Relaxed point defects in ZnSe2Li2 (Pmm2)

Each is one defect in a periodic cell, named by the atoms that it adds and removes. Nearby atoms may have rearranged, and its site needn't be the most stable one. Unless it was free, the lattice is the bulk crystal's, which may come from another functional.

One Se vacancy (Li96Se95Zn48, charge -1, atomic moments summing to 0.5 μB), relaxed in r2SCAN+rVV10:
239
Lattice="8.2092 -8.2205 0 -8.2092 -8.2205 0 0 0 -34.5841" pbc="T T T"
Se 0.012 -14.34 -34.554
Se -4.138 -10.321 -34.554
Se -4.138 -6.119 -34.554
Se 0.011 -2.099 -34.554
Zn -0.047 -12.246 -33.113
Zn 4.138 -12.245 -33.115
Zn 0.022 -8.22 -33.108
Zn 4.07 -8.22 -33.106
Zn -0.047 -4.193 -33.113
Zn 4.138 -4.194 -33.115
Li -6.167 -9.964 -32.873
Zn -8.179 -8.218 -32.865
Zn -4.152 -8.22 -32.86
Li -6.165 -6.475 -32.873
Se 2.047 -12.429 -31.767
Se 2.047 -4.01 -31.767
Se -2.059 -12.331 -31.716
Se -1.944 -8.22 -31.709
Se 2.046 -8.22 -31.726
Se 6.038 -8.22 -31.71
Se -2.059 -4.11 -31.716
Li -2.058 -10.267 -30.356
Li 2.049 -10.318 -30.422
Li 6.156 -10.266 -30.357
Li -2.058 -6.174 -30.356
Li 6.156 -6.175 -30.357
Li 2.049 -6.122 -30.422
Li -8.018 -8.221 -30.161
Li -4.294 -8.22 -30.155
Li 0.101 -12.434 -30.029
Li 3.996 -12.435 -30.028
Li 0.015 -8.221 -30.009
Li 4.081 -8.22 -30.008
Li 0.1 -4.008 -30.029
Li 3.996 -4.005 -30.028
Se -0.027 -14.454 -28.73
Se 0.019 -10.321 -28.736
Se 4.09 -10.321 -28.735
Se -4.071 -10.209 -28.726
Se -4.071 -6.232 -28.726
Se 0.019 -6.121 -28.736
Se 4.089 -6.12 -28.735
Se -0.027 -1.987 -28.73
Zn -6.154 -10.253 -27.42
Zn -6.155 -6.189 -27.42
Zn -2.021 -14.392 -27.333
Zn -2.075 -10.268 -27.332
Zn 2.054 -10.301 -27.324
Zn -2.074 -6.175 -27.332
Zn 2.054 -6.142 -27.324
Zn -2.021 -2.05 -27.332
Se 2.063 -12.363 -25.983
Se -2.039 -12.331 -25.96
Se -6.145 -8.221 -25.984
Se 2.064 -8.221 -25.98
Se -2.039 -4.112 -25.96
Se 2.063 -4.079 -25.982
Se -2.01 -8.221 -25.946
Se 6.137 -8.221 -25.947
Zn -8.193 -8.221 -24.654
Zn -4.093 -8.221 -24.653
Zn -4.096 -12.323 -24.635
Zn 0.02 -12.34 -24.633
Zn 0.033 -8.221 -24.619
Zn 4.098 -8.222 -24.615
Zn -4.097 -4.121 -24.635
Zn 0.02 -4.103 -24.633
Se 0.016 -14.394 -23.254
Se -4.081 -10.269 -23.254
Se 0.024 -10.281 -23.252
Se -4.081 -6.173 -23.253
Se 0.024 -6.161 -23.252
Se 4.119 -6.159 -23.25
Se 0.016 -2.048 -23.254
Se 4.119 -10.284 -23.25
Zn -2.032 -14.387 -21.917
Zn -6.134 -10.274 -21.919
Zn -2.026 -10.276 -21.917
Zn 2.072 -10.282 -21.91
Zn -6.135 -6.168 -21.919
Zn -2.027 -6.166 -21.917
Zn 2.073 -6.161 -21.91
Zn -2.032 -2.056 -21.917
Se -2.032 -12.332 -20.535
Se 2.073 -12.336 -20.528
Se -6.136 -8.221 -20.53
Se -2.028 -8.221 -20.537
Se 2.073 -8.221 -20.532
Se 6.175 -8.221 -20.536
Se -2.032 -4.111 -20.536
Se 2.073 -4.107 -20.528
Zn -4.08 -12.33 -19.185
Zn 0.019 -12.333 -19.186
Zn -8.19 -8.221 -19.189
Zn -4.079 -8.221 -19.189
Zn 0.022 -8.221 -19.187
Zn 4.127 -8.221 -19.187
Zn -4.08 -4.112 -19.185
Zn 0.019 -4.109 -19.186
Se 0.017 -14.388 -17.807
Se -4.085 -10.274 -17.807
Se 0.018 -10.276 -17.809
Se 4.123 -10.276 -17.808
Se -4.085 -6.168 -17.807
Se 0.018 -6.166 -17.809
Se 4.123 -6.167 -17.808
Se 0.017 -2.054 -17.807
Zn -2.034 -14.386 -16.473
Zn -6.137 -10.276 -16.475
Zn -2.031 -10.276 -16.472
Zn 2.072 -10.276 -16.475
Zn -6.137 -6.166 -16.475
Zn -2.032 -6.166 -16.473
Zn 2.072 -6.165 -16.475
Zn -2.034 -2.055 -16.473
Se -2.048 -12.331 -15.033
Se 2.057 -12.332 -15.034
Se -6.153 -8.221 -15.034
Se -2.047 -8.221 -15.033
Se 2.056 -8.221 -15.035
Se 6.161 -8.221 -15.033
Se -2.048 -4.111 -15.033
Se 2.057 -4.11 -15.034
Li -4.103 -12.331 -13.62
Li 0.002 -12.331 -13.62
Li -8.207 -8.221 -13.62
Li -4.103 -8.22 -13.62
Li 0.003 -8.22 -13.62
Li 4.106 -8.22 -13.619
Li -4.103 -4.11 -13.62
Li 0.002 -4.11 -13.62
Li -2.053 -10.276 -13.487
Li 2.052 -10.276 -13.489
Li -6.157 -6.166 -13.488
Li -2.053 -6.165 -13.487
Li 2.052 -6.166 -13.489
Li 6.156 -6.165 -13.487
Li -2.053 -2.055 -13.487
Li 2.052 -2.055 -13.488
Se -0.002 -14.385 -12.028
Se -4.107 -10.276 -12.028
Se -0.002 -10.276 -12.028
Se 4.102 -10.276 -12.028
Se -4.107 -6.165 -12.028
Se -0.002 -6.165 -12.028
Se 4.102 -6.165 -12.028
Se -0.002 -2.055 -12.028
Li 2.048 -14.385 -10.515
Li -0.006 -12.33 -10.54
Li 4.099 -12.33 -10.54
Li -2.057 -10.275 -10.516
Li 2.048 -10.275 -10.516
Li 6.153 -10.275 -10.516
Li -4.112 -8.22 -10.541
Li -0.007 -8.22 -10.541
Li 4.099 -8.22 -10.541
Li 8.204 -8.22 -10.541
Li -2.057 -6.165 -10.516
Li 2.048 -6.165 -10.516
Li 6.153 -6.165 -10.516
Li -0.006 -4.11 -10.54
Li 4.098 -4.11 -10.54
Li 2.048 -2.055 -10.515
Se -2.06 -12.33 -9.014
Se 2.045 -12.329 -9.013
Se -6.164 -8.22 -9.015
Se -2.062 -8.22 -9.018
Se 2.045 -8.22 -9.016
Se 6.152 -8.22 -9.017
Se -2.06 -4.11 -9.015
Se 2.045 -4.11 -9.013
Li 2.043 -14.385 -7.503
Li -0.009 -12.329 -7.505
Li 4.097 -12.329 -7.505
Li -2.065 -10.273 -7.505
Li 2.043 -10.273 -7.504
Li 6.151 -10.274 -7.505
Li -4.114 -8.22 -7.505
Li -0.011 -8.22 -7.51
Li 4.098 -8.22 -7.51
Li 8.201 -8.22 -7.504
Li -2.065 -6.166 -7.505
Li 2.043 -6.167 -7.504
Li 6.151 -6.166 -7.505
Li -0.01 -4.11 -7.505
Li 4.096 -4.11 -7.505
Li 2.043 -2.054 -7.503
Se -0.009 -14.388 -6.003
Se -4.116 -10.272 -6.003
Se -0.016 -10.27 -6.007
Se 4.101 -10.27 -6.007
Se -4.116 -6.167 -6.003
Se -0.016 -6.169 -6.007
Se 4.101 -6.169 -6.007
Se -0.009 -2.052 -6.003
Li 2.041 -14.385 -4.473
Li -0.017 -12.326 -4.502
Li 4.098 -12.326 -4.502
Li -2.07 -10.271 -4.464
Li 2.041 -10.265 -4.488
Li 6.152 -10.271 -4.464
Li -4.124 -8.22 -4.477
Li -0.025 -8.22 -4.489
Li 4.107 -8.22 -4.489
Li 8.205 -8.22 -4.477
Li -2.07 -6.168 -4.464
Li 2.041 -6.174 -4.488
Li 6.152 -6.168 -4.464
Li -0.017 -4.114 -4.502
Li 4.097 -4.113 -4.502
Li 2.041 -2.054 -4.473
Se -2.064 -12.329 -2.993
Se 2.04 -12.313 -3.015
Se -6.169 -8.22 -2.97
Se -2.086 -8.22 -2.972
Se 2.041 -8.22 -3.002
Se 6.168 -8.22 -2.972
Se -2.064 -4.11 -2.993
Se 2.04 -4.126 -3.015
Li -0.004 -12.304 -1.532
Li 4.084 -12.304 -1.532
Li -0.02 -8.219 -1.535
Li 4.102 -8.22 -1.535
Li -0.004 -4.135 -1.532
Li 4.084 -4.135 -1.532
Li -2.043 -14.38 -1.38
Li 2.041 -14.344 -1.444
Li -2.085 -10.279 -1.379
Li 2.041 -10.266 -1.405
Li -8.202 -8.22 -1.44
Li -4.135 -8.22 -1.44
Li -2.085 -6.161 -1.379
Li 2.041 -6.173 -1.405
Li -2.042 -2.059 -1.38
Li 2.041 -2.095 -1.444
Se -0.011 -10.254 -0.006
Se 4.094 -10.253 -0.007
Se -0.011 -6.185 -0.006
Se 4.094 -6.187 -0.006

One interstitial Se atom (Li96Se97Zn48, charge -2), loosely relaxed in r2SCAN+rVV10:
241
Lattice="8.2092 -8.2205 0 -8.2092 -8.2205 0 0 0 -34.5841" pbc="T T T"
Se -4.043 -10.473 -34.551
Se -0.058 -2.255 -34.554
Se -6.151 -7.521 -33.977
Zn -0.062 -12.189 -33.267
Zn 4.168 -12.188 -33.269
Zn -0.068 -8.18 -33.165
Zn 4.176 -8.178 -33.167
Zn -0.031 -4.244 -33.141
Zn 4.14 -4.243 -33.14
Zn 0.32 -0.516 -32.855
Zn -4.417 -8.733 -32.847
Se 2.054 -12.25 -31.836
Li -6.158 -6.436 -31.819
Se -2.036 -12.364 -31.687
Se -2.154 -8.283 -31.735
Se 2.054 -8.257 -31.75
Se 6.267 -8.283 -31.739
Se 2.052 -4.27 -31.702
Se -2.067 -4.144 -31.691
Se -6.153 -8.706 -30.955
Li -1.934 -14.454 -30.426
Li -2.076 -10.328 -30.365
Li 2.055 -10.282 -30.396
Li -2.166 -6.233 -30.424
Li -2.022 -2.107 -30.37
Li 2.054 -6.273 -30.348
Li 0.111 -12.426 -30.118
Li 3.996 -12.427 -30.121
Li -0.048 -8.296 -30.13
Li 4.157 -8.295 -30.131
Li -0.085 -4.24 -30.097
Li 4.192 -4.24 -30.094
Li 2.05 -2.563 -29.97
Li -4.078 -8.344 -29.751
Li -0.019 -0.123 -29.758
Se -0.046 -14.403 -28.657
Se 4.094 -10.351 -28.715
Se 0.013 -10.35 -28.712
Se -0.006 -6.274 -28.698
Se 4.114 -6.274 -28.697
Se -4.056 -6.18 -28.656
Se -4.038 -10.49 -28.547
Se -0.065 -2.267 -28.549
Zn -6.156 -6.213 -27.415
Zn 2.055 -10.335 -27.322
Zn -2.052 -6.222 -27.303
Zn 2.055 -6.239 -27.331
Zn 6.161 -6.226 -27.303
Zn -1.98 -10.405 -27.242
Zn -2.124 -2.183 -27.245
Zn 2.053 -2.115 -27.218
Se -2.031 -12.435 -25.859
Se 2.052 -12.397 -25.948
Se -2.033 -8.299 -25.928
Se 2.052 -8.286 -25.935
Se 6.14 -8.301 -25.928
Se -6.157 -8.247 -25.944
Se -2.071 -4.212 -25.86
Se 2.053 -4.209 -25.9
Zn 0.039 -12.411 -24.575
Zn -4.098 -8.278 -24.619
Zn 0.009 -8.282 -24.6
Zn 4.097 -8.282 -24.6
Zn -4.142 -4.189 -24.579
Zn 0.003 -4.177 -24.575
Zn 4.103 -4.178 -24.576
Zn -0.006 -0.058 -24.617
Se 0.008 -14.464 -23.208
Se -4.112 -10.327 -23.224
Se 0.01 -10.338 -23.219
Se 4.096 -10.338 -23.218
Se -4.113 -6.243 -23.208
Se 0.004 -6.235 -23.206
Se 4.101 -6.237 -23.205
Se 0.007 -2.108 -23.224
Zn -2.051 -10.322 -21.903
Zn 2.052 -10.322 -21.877
Zn -6.158 -6.231 -21.873
Zn -2.055 -6.219 -21.887
Zn 2.052 -6.218 -21.873
Zn 6.161 -6.218 -21.887
Zn -2.053 -2.101 -21.903
Zn 2.052 -2.098 -21.885
Se -2.053 -12.375 -20.525
Se 2.053 -12.384 -20.516
Se -6.156 -8.275 -20.498
Se -2.054 -8.273 -20.516
Se 2.053 -8.27 -20.504
Se 6.158 -8.273 -20.517
Se -2.053 -4.155 -20.526
Se 2.053 -4.155 -20.516
Zn -0.002 -12.368 -19.176
Zn -4.1 -8.259 -19.164
Zn -0.004 -8.258 -19.169
Zn 4.109 -8.258 -19.168
Zn -4.102 -4.148 -19.175
Zn -0.003 -4.147 -19.176
Zn 4.108 -4.148 -19.175
Zn -0.004 -0.038 -19.165
Se -0.002 -14.418 -17.816
Se -4.103 -10.313 -17.814
Se -0.001 -10.312 -17.816
Se 4.106 -10.311 -17.816
Se -4.103 -6.199 -17.815
Se -0.001 -6.198 -17.818
Se 4.106 -6.199 -17.816
Se -0.001 -2.093 -17.814
Zn -2.051 -10.298 -16.481
Zn 2.053 -10.298 -16.484
Zn -6.157 -6.186 -16.485
Zn -2.051 -6.186 -16.482
Zn 2.053 -6.186 -16.485
Zn 6.157 -6.186 -16.482
Zn -2.053 -2.078 -16.481
Zn 2.054 -2.077 -16.482
Se -2.054 -12.346 -15.063
Se 2.052 -12.345 -15.065
Se -6.158 -8.234 -15.066
Se -2.053 -8.235 -15.065
Se 2.051 -8.235 -15.066
Se 6.157 -8.235 -15.065
Se -2.054 -4.125 -15.063
Se 2.052 -4.125 -15.065
Li -0.001 -16.433 -13.641
Li -4.106 -12.323 -13.642
Li -0.001 -12.323 -13.642
Li 4.103 -12.323 -13.642
Li -4.106 -8.212 -13.642
Li -0.001 -8.213 -13.643
Li 4.104 -8.213 -13.643
Li -0.001 -4.102 -13.642
Li -2.055 -10.277 -13.507
Li 2.051 -10.277 -13.508
Li -6.159 -6.166 -13.508
Li -2.055 -6.166 -13.508
Li 2.051 -6.167 -13.51
Li 6.156 -6.167 -13.508
Li -2.053 -2.056 -13.507
Li 2.051 -2.056 -13.508
Se -0.002 -14.361 -12.086
Se -4.107 -10.253 -12.084
Se -0.003 -10.254 -12.085
Se 4.104 -10.254 -12.085
Se -4.107 -6.141 -12.086
Se -0.003 -6.142 -12.087
Se 4.104 -6.143 -12.087
Se -0.001 -2.033 -12.084
Li 0.001 -16.404 -10.576
Li -2.054 -14.339 -10.552
Li 2.05 -14.337 -10.551
Li -4.107 -12.297 -10.576
Li -0.002 -12.296 -10.573
Li 4.103 -12.296 -10.573
Li -2.056 -10.229 -10.55
Li 2.05 -10.231 -10.554
Li -4.109 -8.183 -10.576
Li -0.005 -8.185 -10.58
Li 4.106 -8.185 -10.579
Li -2.055 -6.119 -10.552
Li 2.05 -6.119 -10.557
Li -0.002 -4.076 -10.576
Li -6.159 -10.228 -10.549
Li 6.156 -10.23 -10.55
Se -2.056 -12.278 -9.086
Se 2.05 -12.277 -9.085
Se -6.159 -8.157 -9.093
Se -2.06 -8.162 -9.091
Se 2.05 -8.165 -9.1
Se 6.16 -8.162 -9.091
Se -2.053 -4.058 -9.086
Se 2.051 -4.058 -9.09
Li -4.109 -12.258 -7.554
Li -0.003 -12.258 -7.552
Li 4.104 -12.259 -7.552
Li -6.158 -10.201 -7.563
Li -2.069 -10.206 -7.56
Li 2.05 -10.203 -7.564
Li 6.169 -10.206 -7.559
Li -0.004 -8.142 -7.57
Li 4.104 -8.143 -7.569
Li 2.051 -6.107 -7.558
Li 0.001 -4.037 -7.555
Li 0.007 -16.358 -7.547
Li -2.048 -14.322 -7.545
Li 2.05 -14.319 -7.533
Li -4.115 -8.138 -7.546
Li -2.06 -6.101 -7.545
Se 0.006 -14.31 -6.074
Se -4.128 -10.183 -6.102
Se -0.011 -10.176 -6.11
Se 4.111 -10.177 -6.109
Se -4.113 -6.089 -6.073
Se 0.005 -6.098 -6.093
Se 4.096 -6.099 -6.092
Se 0.021 -1.962 -6.103
Li -4.153 -12.234 -4.603
Li -0.014 -12.222 -4.599
Li 4.115 -12.223 -4.6
Li 2.05 -10.152 -4.574
Li -2.088 -10.139 -4.574
Li 6.191 -10.138 -4.576
Li -2.059 -6.082 -4.55
Li 0.047 -4.012 -4.604
Li 0.036 -16.354 -4.482
Li -2.048 -14.302 -4.55
Li -6.158 -10.172 -4.485
Li -4.141 -8.134 -4.483
Li -0.023 -8.138 -4.539
Li 4.126 -8.139 -4.538
Li 2.052 -6.097 -4.527
Li 2.051 -14.299 -4.438
Se -2.132 -12.182 -3.191
Se -1.974 -3.961 -3.193
Se 2.049 -12.152 -3.13
Se 2.052 -8.137 -3.071
Se 2.052 -4.057 -3.06
Se -6.157 -8.153 -3.034
Se -2.08 -8.131 -3.049
Se 6.185 -8.131 -3.049
Li -0.079 -12.079 -1.766
Li 4.182 -12.069 -1.775
Li -2.193 -14.239 -1.641
Li -0.023 -8.166 -1.611
Li 4.127 -8.164 -1.61
Li -1.913 -6.019 -1.641
Li 0.012 -4.097 -1.606
Li 4.091 -4.097 -1.602
Li -2.113 -10.179 -1.464
Li 6.22 -10.179 -1.466
Li 2.052 -10.171 -1.417
Li 2.051 -6.136 -1.44
Li -6.155 -10.197 -1.322
Li 0.181 -16.182 -1.211
Li 2.052 -14.009 -1.21
Li -4.285 -7.955 -1.213
Se -0.348 -13.891 -0.278
Se -3.761 -5.66 -0.286
Se -0.029 -10.123 -0.052
Se 4.135 -10.122 -0.053
Se 0.025 -6.189 -0.036
Se 4.076 -6.187 -0.036

One interstitial Se atom (Li96Se97Zn48, charge -1, atomic moments summing to 0.7 μB), loosely relaxed in r2SCAN+rVV10:
241
Lattice="8.2092 -8.2205 0 -8.2092 -8.2205 0 0 0 -34.5841" pbc="T T T"
Se -4.064 -10.449 -34.574
Se -0.036 -2.215 -34.573
Se -6.12 -7.462 -33.807
Zn -0.037 -12.183 -33.258
Zn 4.136 -12.174 -33.247
Zn -0.043 -8.171 -33.168
Zn 4.151 -8.17 -33.167
Zn -0.017 -4.214 -33.13
Zn 4.125 -4.222 -33.132
Zn -4.299 -8.762 -32.831
Zn 0.214 -0.522 -32.841
Se 2.051 -12.25 -31.816
Se 2.053 -8.258 -31.754
Se -2.027 -12.353 -31.717
Se -2.133 -8.27 -31.728
Se 6.246 -8.27 -31.733
Se 2.053 -4.294 -31.716
Se -2.077 -4.133 -31.718
Li -6.149 -6.435 -31.566
Se -6.161 -8.843 -31.079
Li -1.947 -14.436 -30.408
Li 2.053 -10.276 -30.372
Li -2.158 -6.214 -30.408
Li -2.045 -2.105 -30.352
Li -2.058 -10.326 -30.35
Li 2.052 -6.275 -30.332
Li 0.102 -12.406 -30.1
Li 4.002 -12.405 -30.099
Li -0.036 -8.287 -30.1
Li 4.143 -8.286 -30.102
Li -0.107 -4.227 -30.097
Li 4.213 -4.226 -30.097
Li 2.051 -2.637 -29.925
Li -4.101 -8.343 -29.786
Li -0.006 -0.124 -29.782
Se -0.022 -14.409 -28.691
Se 0.009 -10.341 -28.714
Se 4.097 -10.341 -28.715
Se -0.012 -6.256 -28.71
Se 4.117 -6.254 -28.712
Se -4.083 -6.188 -28.693
Se -4.046 -10.468 -28.569
Se -0.061 -2.249 -28.567
Zn -6.157 -6.202 -27.384
Zn 2.053 -10.33 -27.31
Zn -2.072 -6.229 -27.313
Zn 2.053 -6.225 -27.322
Zn 6.176 -6.229 -27.312
Zn -1.987 -10.395 -27.231
Zn -2.119 -2.175 -27.23
Zn 2.052 -2.107 -27.207
Se 2.053 -12.39 -25.953
Se -6.157 -8.243 -25.952
Se -2.031 -12.435 -25.882
Se -2.039 -8.29 -25.94
Se 2.052 -8.278 -25.948
Se 6.147 -8.291 -25.939
Se -2.075 -4.216 -25.882
Se 2.053 -4.195 -25.911
Zn 0.034 -12.406 -24.574
Zn -4.099 -8.274 -24.612
Zn 0.006 -8.275 -24.598
Zn 4.1 -8.275 -24.598
Zn -4.138 -4.186 -24.574
Zn -0.003 -4.176 -24.576
Zn 4.109 -4.176 -24.576
Zn -0.004 -0.053 -24.611
Se 0.007 -14.456 -23.214
Se -4.109 -10.327 -23.233
Se 0.009 -10.334 -23.227
Se 4.096 -10.334 -23.227
Se -4.111 -6.237 -23.214
Se 0.001 -6.23 -23.212
Se 4.104 -6.231 -23.211
Se 0.005 -2.106 -23.234
Zn -2.051 -10.32 -21.897
Zn 2.052 -10.32 -21.875
Zn -6.157 -6.224 -21.868
Zn -2.055 -6.215 -21.878
Zn 2.052 -6.215 -21.868
Zn 6.162 -6.214 -21.878
Zn -2.053 -2.099 -21.897
Zn 2.052 -2.098 -21.884
Se -2.053 -12.372 -20.53
Se 2.053 -12.378 -20.523
Se -6.156 -8.273 -20.509
Se -2.052 -8.272 -20.523
Se 2.053 -8.269 -20.512
Se 6.157 -8.271 -20.523
Se -2.054 -4.151 -20.53
Se 2.054 -4.152 -20.523
Zn -0.001 -12.366 -19.178
Zn -4.101 -8.257 -19.166
Zn -0.002 -8.256 -19.169
Zn 4.107 -8.257 -19.169
Zn -4.103 -4.146 -19.176
Zn -0.002 -4.146 -19.178
Zn 4.107 -4.146 -19.176
Zn -0.003 -0.036 -19.166
Se -0.001 -14.415 -17.822
Se -4.104 -10.312 -17.822
Se 0 -10.311 -17.823
Se 4.105 -10.31 -17.824
Se -4.105 -6.195 -17.823
Se 0 -6.195 -17.822
Se 4.105 -6.197 -17.824
Se -0.001 -2.092 -17.821
Zn -2.052 -10.296 -16.484
Zn 2.053 -10.296 -16.486
Zn -6.157 -6.185 -16.487
Zn -2.053 -6.185 -16.485
Zn 2.053 -6.185 -16.487
Zn 6.156 -6.185 -16.485
Zn -2.054 -2.076 -16.484
Zn 2.053 -2.076 -16.485
Se -2.053 -12.344 -15.065
Se 2.052 -12.343 -15.067
Se -6.158 -8.233 -15.066
Se -2.053 -8.233 -15.065
Se 2.052 -8.233 -15.067
Se 6.157 -8.233 -15.065
Se -2.053 -4.123 -15.065
Se 2.052 -4.124 -15.066
Li 0 -16.432 -13.645
Li -4.105 -12.322 -13.645
Li -0.001 -12.322 -13.646
Li 4.104 -12.322 -13.646
Li -4.106 -8.212 -13.645
Li -0.001 -8.212 -13.646
Li 4.104 -8.212 -13.646
Li 0 -4.102 -13.645
Li 2.051 -14.385 -13.512
Li -2.054 -10.276 -13.51
Li 2.052 -10.276 -13.511
Li -2.053 -6.165 -13.511
Li 2.052 -6.165 -13.512
Li 6.156 -6.165 -13.511
Li -2.052 -2.055 -13.51
Li 2.052 -2.055 -13.511
Se -0.001 -14.361 -12.079
Se -4.106 -10.253 -12.078
Se -0.002 -10.254 -12.078
Se 4.105 -10.253 -12.078
Se -4.106 -6.141 -12.079
Se -0.001 -6.142 -12.079
Se 4.104 -6.142 -12.079
Se 0 -2.033 -12.078
Li 0.001 -16.406 -10.581
Li -2.052 -14.34 -10.555
Li 2.051 -14.339 -10.555
Li -4.107 -12.298 -10.578
Li -0.002 -12.296 -10.577
Li 4.105 -12.297 -10.578
Li -6.158 -10.232 -10.553
Li -2.055 -10.231 -10.554
Li 2.052 -10.231 -10.557
Li 6.157 -10.231 -10.554
Li -4.108 -8.185 -10.581
Li -0.004 -8.186 -10.582
Li 4.106 -8.186 -10.582
Li -2.054 -6.12 -10.555
Li 2.051 -6.12 -10.557
Li 0 -4.077 -10.577
Se -2.056 -12.279 -9.072
Se 2.052 -12.276 -9.073
Se -6.158 -8.163 -9.081
Se -2.059 -8.164 -9.079
Se 2.051 -8.165 -9.084
Se 6.162 -8.164 -9.079
Se -2.051 -4.058 -9.072
Se 2.051 -4.06 -9.073
Li 0.006 -16.366 -7.554
Li -2.049 -14.325 -7.553
Li 2.052 -14.323 -7.55
Li -4.108 -12.26 -7.554
Li -0.003 -12.258 -7.56
Li 4.106 -12.258 -7.56
Li -6.158 -10.206 -7.561
Li -2.069 -10.207 -7.562
Li 2.052 -10.205 -7.566
Li 6.171 -10.207 -7.561
Li -4.113 -8.145 -7.554
Li -0.004 -8.143 -7.572
Li 4.107 -8.143 -7.571
Li -2.057 -6.104 -7.553
Li 2.052 -6.109 -7.556
Li 0.002 -4.04 -7.554
Se 0.005 -14.315 -6.067
Se -4.128 -10.185 -6.077
Se -0.015 -10.175 -6.094
Se 4.117 -10.176 -6.093
Se -4.111 -6.094 -6.066
Se 0.001 -6.099 -6.071
Se 4.101 -6.099 -6.071
Se 0.021 -1.965 -6.076
Li -4.14 -12.239 -4.595
Li -0.017 -12.225 -4.614
Li 4.118 -12.226 -4.613
Li -2.085 -10.151 -4.566
Li 6.187 -10.152 -4.564
Li 2.051 -10.137 -4.588
Li 0.032 -4.02 -4.593
Li 0.033 -16.354 -4.497
Li -2.045 -14.307 -4.548
Li 2.051 -14.293 -4.501
Li -6.158 -10.174 -4.489
Li -4.139 -8.133 -4.498
Li -0.027 -8.138 -4.538
Li 4.13 -8.138 -4.538
Li -2.062 -6.087 -4.547
Li 2.052 -6.096 -4.529
Se -2.112 -12.198 -3.154
Se 2.049 -12.146 -3.155
Se 2.051 -8.13 -3.053
Se -1.997 -3.979 -3.148
Se -6.157 -8.131 -3.001
Se -2.098 -8.137 -3.025
Se 6.201 -8.136 -3.026
Se 2.05 -4.055 -3.044
Li -0.04 -12.071 -1.766
Li 4.134 -12.065 -1.769
Li -2.114 -14.252 -1.608
Li -0.029 -8.15 -1.613
Li 4.132 -8.15 -1.615
Li -1.997 -6.034 -1.607
Li 0.002 -4.111 -1.613
Li 4.101 -4.115 -1.616
Li 2.045 -14.095 -1.472
Li -2.101 -10.194 -1.469
Li 6.207 -10.189 -1.469
Li -6.154 -10.231 -1.378
Li 2.051 -10.156 -1.429
Li 2.049 -6.129 -1.413
Li 0.128 -16.248 -1.27
Li -4.228 -8.035 -1.274
Se -0.184 -13.935 -0.277
Se -3.935 -5.708 -0.275
Se -0.03 -10.126 -0.05
Se 4.135 -10.127 -0.05
Se -0.025 -6.166 -0.032
Se 4.122 -6.17 -0.033
